Relaxed surfaces of Gd2TeO2 (I4/mmm)

Miller indices refer to the conventional cell with roughly a = 4.0 Å, c = 12.5 Å. A slab's termination, or an adsorbate's site, needn't be the most stable one. Unless it was free, the lattice is the bulk crystal's, which may come from another functional.

A (001) slab (8 Gd, 8 O and 4 Te atoms), relaxed in r2SCAN:
20
Lattice="5.6045 0 0 0 5.6045 0 0 0 27.9971" pbc="T T F"
Te 2.802 2.802 7.918
Gd 2.802 0 9.736
Gd 0 2.802 9.736
O 1.369 1.368 10.849
O 4.236 1.368 10.849
O 1.369 4.236 10.849
O 4.236 4.236 10.849
Gd 2.802 2.802 11.893
Gd 0 0 12.034
Te 2.802 0 13.999
Te 0 2.802 13.999
Gd 2.802 2.802 15.963
Gd 0 0 16.104
O 1.433 1.434 17.148
O 4.171 1.434 17.148
O 1.433 4.171 17.148
O 4.171 4.171 17.148
Gd 2.802 0 18.261
Gd 0 2.802 18.261
Te 0 0 20.079

A (102) slab (28 Gd, 28 O and 14 Te atoms), relaxed in r2SCAN:
70
Lattice="7.9259 0 0 0 14.9 0 0 0 27.1252" pbc="T T F"
O 5.952 0.357 7.625
O 1.981 0.195 7.661
Te 2.001 3.85 7.865
Gd 0.064 1.206 8.177
Gd 3.909 1.186 8.193
Gd 1.963 13.228 8.897
Gd 5.97 13.322 8.869
Te 7.89 10.752 9.012
O 7.911 6.982 9.309
O 3.966 7.006 9.39
O 3.96 14.238 9.377
O 0.011 14.29 9.402
Te 3.953 10.606 9.519
Gd 1.955 7.875 9.815
Gd 5.962 7.871 9.888
Gd 0.056 4.995 10.332
Te 5.951 2.414 10.413
Gd 3.907 5.015 10.375
O 5.954 5.902 10.954
O 1.969 5.961 11.016
O 1.977 13.328 11.114
O 5.951 13.377 11.083
Te 2.008 1.991 11.32
Gd 0.014 14.294 11.688
Gd 3.953 14.273 11.677
Gd 1.983 11.312 12.132
Gd 5.948 11.339 12.113
Te 0.014 8.683 12.432
O 0.014 4.809 12.647
O 3.951 4.838 12.713
O 0.001 12.304 12.724
O 3.962 12.292 12.749
Te 3.984 8.401 12.965
Gd 5.971 5.758 13.23
Gd 1.956 5.787 13.283
Gd 0.026 2.86 13.842
Gd 3.937 2.889 13.895
Te 5.923 0.247 14.16
O 5.957 3.81 14.413
O 1.98 11.244 14.401
O 5.945 11.255 14.377
O 1.967 3.838 14.478
Te 1.967 14.865 14.693
Gd 3.96 12.208 15.013
Gd 7.924 12.236 14.993
Gd 1.968 9.254 15.437
Gd 5.955 9.274 15.449
Te 7.899 6.657 15.805
O 0.004 10.22 16.011
O 3.957 10.171 16.042
O 0.012 2.687 16.109
O 3.953 2.746 16.171
Te 3.956 6.234 16.712
Gd 6 3.632 16.751
Gd 1.926 3.653 16.793
Gd 3.946 0.776 17.237
Gd 0.027 0.773 17.31
Te 5.955 12.941 17.606
O 5.942 1.641 17.735
O 1.971 9.258 17.723
O 5.947 9.31 17.748
O 1.996 1.666 17.816
Te 2.017 12.796 18.113
Gd 0.019 10.32 18.229
Gd 3.937 10.226 18.256
Gd 1.917 7.442 18.949
Gd 5.998 7.461 18.932
Te 7.907 4.798 19.26
O 3.955 8.291 19.5
O 0.001 8.453 19.464

A (103) slab (16 Gd, 16 O and 8 Te atoms), relaxed in r2SCAN:
40
Lattice="7.9259 0 0 1.9815 8.668 0 0 0 25.4748" pbc="T T F"
O 1.982 2.204 7.727
O 5.945 2.204 7.727
Gd 3.965 3.008 8.437
Gd 7.928 3.008 8.437
Te 1.982 6.015 8.39
Te 5.945 6.015 8.39
Gd 1.983 0.053 8.487
Gd 5.946 0.053 8.487
O 3.964 0.903 9.171
O 7.927 0.903 9.171
O 3.963 8.286 10.655
O 7.926 8.286 10.655
Te 1.982 3.228 11.242
Te 5.945 3.228 11.242
Gd 3.963 6.076 11.223
Gd 7.926 6.076 11.223
Gd 3.963 0.392 11.421
Gd 7.926 0.392 11.421
O 1.982 6.902 12.04
O 5.945 6.902 12.04
O 3.963 5.513 13.435
O 7.926 5.513 13.435
Gd 3.963 3.355 14.054
Gd 7.926 3.355 14.054
Te 1.981 0.519 14.232
Te 5.944 0.519 14.232
Gd 1.981 6.339 14.252
Gd 5.944 6.339 14.252
O 1.981 4.129 14.82
O 5.944 4.129 14.82
O 3.962 2.844 16.304
O 7.925 2.844 16.304
Gd 3.961 0.739 17.038
Gd 7.924 0.739 17.038
Gd 1.98 3.695 16.987
Gd 5.943 3.695 16.987
Te 3.963 6.4 17.085
Te 7.925 6.4 17.085
O 1.981 1.543 17.748
O 5.944 1.543 17.748

A (215) slab (32 Gd, 32 O and 16 Te atoms), relaxed in r2SCAN with the first 32 atoms held:
80
Lattice="8.8916 0 0 0.0602 15.3658 0 0 0 26.4199" pbc="T T F"
Te 1.766 5.103 11.034
Te 6.242 12.786 11.034
O 7.978 2.541 11.397
O 3.563 10.224 11.397
Gd 1.206 1.715 11.478
Gd 5.682 9.398 11.478
Gd 4.976 5.926 12.041
Gd 0.56 13.609 12.041
O 7.095 5.1 12.122
O 2.68 12.783 12.122
Te 4.416 2.538 12.485
Te 8.892 10.221 12.485
O 6.212 7.659 12.847
O 1.796 15.342 12.847
Gd 8.332 6.833 12.929
Gd 3.916 14.516 12.929
Gd 7.625 3.36 13.491
Gd 3.209 11.043 13.491
O 0.853 2.534 13.573
O 5.329 10.217 13.573
Te 2.649 7.655 13.935
Te 7.125 15.338 13.935
O 8.862 5.093 14.298
O 4.446 12.776 14.298
Gd 2.09 4.267 14.379
Gd 6.565 11.95 14.379
Gd 1.383 0.795 14.942
Gd 5.859 8.478 14.942
O 7.978 7.652 15.023
O 3.563 15.335 15.023
Te 5.299 5.09 15.385
Te 0.883 12.773 15.385
O 3.708 5.076 7.794
O 8.184 12.759 7.794
Gd 1.687 5.733 7.996
Gd 6.163 13.416 7.996
Te 0.892 2.643 8.177
Te 5.368 10.326 8.177
O 2.707 7.499 8.518
O 7.183 15.182 8.518
Gd 4.823 6.906 8.631
Gd 0.407 14.589 8.631
Gd 4.125 3.406 9.193
Te 8.021 7.446 9.203
Gd 8.601 11.089 9.193
Te 3.605 15.129 9.204
O 6.123 2.637 9.259
O 1.708 10.32 9.259
Gd 7.448 4.238 10.036
O 5.333 5.147 9.966
Gd 3.032 11.921 10.036
O 0.917 12.83 9.966
Gd 6.716 0.87 10.417
Gd 2.3 8.553 10.416
O 4.455 7.678 10.676
O 8.931 15.361 10.676
O 2.61 2.515 15.744
O 7.086 10.198 15.744
Gd 4.765 1.64 16.003
Gd 0.349 9.323 16.003
Gd 8.509 5.955 16.383
Gd 4.093 13.638 16.383
O 1.732 5.046 16.454
O 6.208 12.729 16.454
Te 7.936 2.747 17.216
Gd 2.94 6.787 17.227
O 0.942 7.556 17.161
Te 3.52 10.43 17.217
Gd 7.416 14.47 17.227
O 5.418 15.239 17.161
Gd 2.243 3.287 17.789
Gd 6.718 10.97 17.789
O 4.358 2.694 17.902
O 8.834 10.377 17.902
Te 6.173 7.55 18.242
Te 1.758 15.233 18.243
Gd 5.378 4.46 18.424
Gd 0.962 12.143 18.424
O 3.357 5.117 18.625
O 7.833 12.8 18.625

A (107) slab (28 Gd, 28 O and 14 Te atoms), relaxed in r2SCAN:
70
Lattice="7.9259 0 0 1.9815 15.2376 0 0 0 28.5057" pbc="T T F"
Te 7.928 0.409 7.802
Gd 1.864 2.76 8.949
Gd 6.063 2.762 8.954
O 1.954 4.976 9.011
O 5.979 4.971 9.039
Te 5.938 11.986 9.335
O 3.963 3.106 9.694
Gd 3.959 5.421 9.949
O 7.929 3.26 10.009
Gd 7.942 5.532 10.029
Gd 3.997 14.308 10.392
Gd 7.887 14.301 10.396
O 5.921 1.348 10.664
O 2.001 1.36 10.668
Te 1.989 8.119 10.89
Te 5.937 7.895 11.076
O 1.98 14.685 11.38
O 5.94 14.827 11.411
Gd 7.921 1.712 11.719
Gd 3.962 1.832 11.694
Gd 7.862 10.542 11.932
Gd 4.025 10.558 11.923
O 3.937 12.897 12.139
O 7.947 12.878 12.138
Te 2.015 4.527 12.6
Te 5.937 4.319 12.718
O 1.978 11.074 12.872
O 5.945 11.081 13
Gd 5.944 13.306 13.146
Gd 1.977 13.296 13.191
Gd 3.968 7.084 13.613
Gd 7.918 7.075 13.693
O 3.974 9.336 13.809
O 7.915 9.319 13.832
Te 1.977 0.929 14.239
Te 5.949 0.687 14.266
O 1.992 7.535 14.673
O 5.934 7.518 14.697
Gd 1.989 9.779 14.812
Gd 5.939 9.77 14.893
Gd 7.931 3.558 15.314
Gd 3.964 3.548 15.36
O 3.962 5.773 15.506
O 7.929 5.779 15.633
Te 3.97 12.535 15.787
Te 7.893 12.327 15.906
O 1.96 3.975 16.368
O 5.97 3.957 16.367
Gd 2.046 6.312 16.574
Gd 5.883 6.296 16.583
Gd 5.945 15.022 16.811
Gd 1.986 15.142 16.786
O 3.967 2.027 17.094
O 7.928 2.169 17.126
Te 3.97 8.959 17.43
Te 7.919 8.735 17.615
O 2.005 0.268 17.842
O 5.925 0.257 17.838
Gd 5.911 2.546 18.114
Gd 2.02 2.553 18.11
Gd 1.966 11.322 18.477
O 1.978 13.594 18.497
Gd 5.948 11.433 18.557
O 5.944 13.748 18.812
Te 3.969 4.867 19.171
O 3.928 11.883 19.467
O 7.954 11.878 19.495
Gd 3.844 14.092 19.552
Gd 8.043 14.094 19.556
Te 7.924 1.207 20.704

A (217) slab (36 Gd, 36 O and 18 Te atoms), relaxed in r2SCAN:
90
Lattice="8.8916 0 0 1.7663 17.6347 0 0 0 26.7535" pbc="T T F"
Te 8.715 0.088 7.828
O 4.445 3.163 7.986
O 5.281 12.073 8.115
Gd 5.707 1.445 8.387
Gd 2.336 2.282 8.501
Gd 6.414 10.293 8.464
Te 9.061 11.984 8.545
O 4.45 9.48 8.602
Gd 3.202 11.297 8.608
O 3.76 0.623 8.678
Te 8.035 3.819 8.971
O 3.451 6.627 9.201
O 4.353 15.457 9.289
Gd 4.71 4.839 9.377
Gd 5.556 13.728 9.56
Gd 2.229 15.01 9.74
Gd 1.39 6 9.816
O 2.653 4.103 9.872
Te 7.288 7.559 9.932
O 3.449 13.012 9.951
Te 7.894 15.907 10.286
O 1.866 1.544 10.526
Gd 3.902 8.379 10.46
Gd 4.845 17.209 10.517
O 2.684 10.375 10.561
Gd 8.619 0.91 10.941
O 1.768 7.823 11.13
Gd 9.451 9.755 11.083
O 2.682 16.63 11.172
Te 5.459 2.15 11.42
Te 6.205 11.028 11.493
O 1.737 14.079 11.808
Gd 2.2 3.275 11.932
O 0.984 5.234 11.85
Gd 2.968 12.19 11.987
Gd 7.736 4.532 12.219
Gd 8.532 13.442 12.332
O 8.984 2.655 12.405
O 9.765 11.507 12.466
Te 4.577 5.817 12.598
Te 5.232 14.547 12.839
O 8.035 0.08 13.011
O 8.913 8.9 13.115
Gd 1.281 7.017 13.224
Gd 2.148 15.83 13.226
Gd 6.788 8.205 13.53
Gd 7.687 17.027 13.528
O 8.048 6.322 13.638
O 8.925 15.142 13.742
Te 2.837 0.675 13.915
Te 3.491 9.406 14.155
O 7.195 3.715 14.288
O 7.976 12.567 14.349
Gd 8.428 1.78 14.421
Gd 9.224 10.69 14.535
Gd 5.1 3.033 14.767
Gd 5.869 11.947 14.821
O 6.332 1.144 14.945
O 7.084 9.988 14.903
Te 1.864 4.194 15.261
Te 2.609 13.073 15.334
O 6.301 7.399 15.623
O 7.153 16.227 15.581
Gd 7.509 5.467 15.671
Gd 8.341 14.312 15.813
O 5.385 4.847 16.193
O 6.202 13.678 16.227
Gd 4.99 15.648 16.236
Gd 4.166 6.843 16.293
Te 1.941 16.95 16.468
O 4.62 2.21 16.803
Te 0.781 7.663 16.822
Gd 6.679 9.222 16.938
O 5.416 11.12 16.881
Gd 5.84 0.212 17.014
Gd 2.512 1.494 17.193
Gd 3.359 10.383 17.377
O 5.482 17.4 17.465
O 4.618 8.596 17.552
Te 8.925 11.403 17.782
Gd 4.867 3.926 18.146
O 4.308 14.599 18.076
Te 7.9 3.238 18.208
O 3.618 5.743 18.152
Gd 1.655 4.929 18.289
Gd 5.732 12.94 18.252
Gd 2.362 13.777 18.367
O 2.788 3.149 18.639
O 3.624 12.059 18.768
Te 8.245 15.134 18.926

A (105) slab (20 Gd, 20 O and 10 Te atoms), relaxed in r2SCAN:
50
Lattice="7.9259 0 0 -1.9815 11.7454 0 0 0 26.0227" pbc="T T F"
Te 5.954 8.914 7.568
O 1.963 1.753 8.31
O 5.982 1.752 8.307
Gd -0.12 11.279 8.527
Gd 4.099 11.28 8.522
Gd 3.977 2.288 9.172
Gd 0.012 2.433 9.219
O 1.99 11.71 9.218
O 0.006 0.189 9.509
Te 1.992 5.128 9.786
Te 5.949 5.02 9.89
O 0.007 10.08 10.4
O 3.969 10.075 10.391
Gd -0.058 7.728 10.474
Gd 4.032 7.733 10.461
O 1.986 8.382 11.314
Gd 1.991 10.632 11.319
O 5.949 8.394 11.447
Gd 5.948 10.634 11.415
Te 1.989 1.737 11.934
Te 5.913 1.692 11.949
Gd 3.967 4.504 12.524
O -0.006 6.757 12.491
O 3.974 6.765 12.47
Gd -0.009 4.504 12.606
Gd 1.991 7.332 13.417
O 1.988 5.079 13.531
Gd 5.94 7.333 13.499
O 5.934 5.071 13.552
Te -0.008 10.099 14.089
Te 3.995 10.144 14.073
Gd 3.96 1.202 14.608
O 3.958 3.443 14.576
Gd -0.01 1.205 14.704
O -0.005 3.455 14.708
Gd 2.039 4.108 15.548
O 1.975 1.756 15.623
O 5.938 1.761 15.631
Gd 5.875 4.103 15.562
Te 3.959 6.817 16.133
Te -0.011 6.709 16.237
O 1.975 11.648 16.514
O -0.008 0.126 16.805
Gd 1.969 9.404 16.803
Gd 5.931 9.548 16.851
Gd 2.101 0.557 17.496
Gd 5.809 0.557 17.501
O 0.019 10.083 17.713
O 3.926 10.084 17.716
Te 3.953 2.922 18.454

A (101) slab (12 Gd, 12 O and 6 Te atoms), relaxed in r2SCAN:
30
Lattice="6.9029 0 0 2.2751 7.5924 0 0 0 26.7225" pbc="T T F"
Te 5.624 0.298 7.903
O 2.263 1.414 8.687
O 3.619 5.093 8.683
Gd 4.979 6.872 8.93
Gd 3.824 2.89 9.064
Gd 1.987 5.676 10.138
Gd 0.676 1.793 10.182
O 2.258 3.448 10.523
O 3.52 7.243 10.563
Te 5.889 4.548 11.23
Te 4.606 0.831 11.572
O 1.152 1.706 12.42
O 2.374 5.518 12.424
Gd 2.71 3.294 12.76
Gd 3.952 7.124 12.783
Gd 6.441 2.173 13.939
Gd 7.683 6.003 13.963
O 8.019 3.779 14.299
O 2.338 7.591 14.303
Te 3.512 0.874 15.151
Te 4.505 4.749 15.493
O 6.873 2.054 16.159
O 8.135 5.849 16.2
Gd 2.814 7.504 16.54
Gd 1.504 3.621 16.585
Gd 6.57 6.406 17.659
Gd 5.414 2.425 17.792
O 5.855 0.29 18.035
O 6.774 4.203 18.04
Te 2.494 1.406 18.82
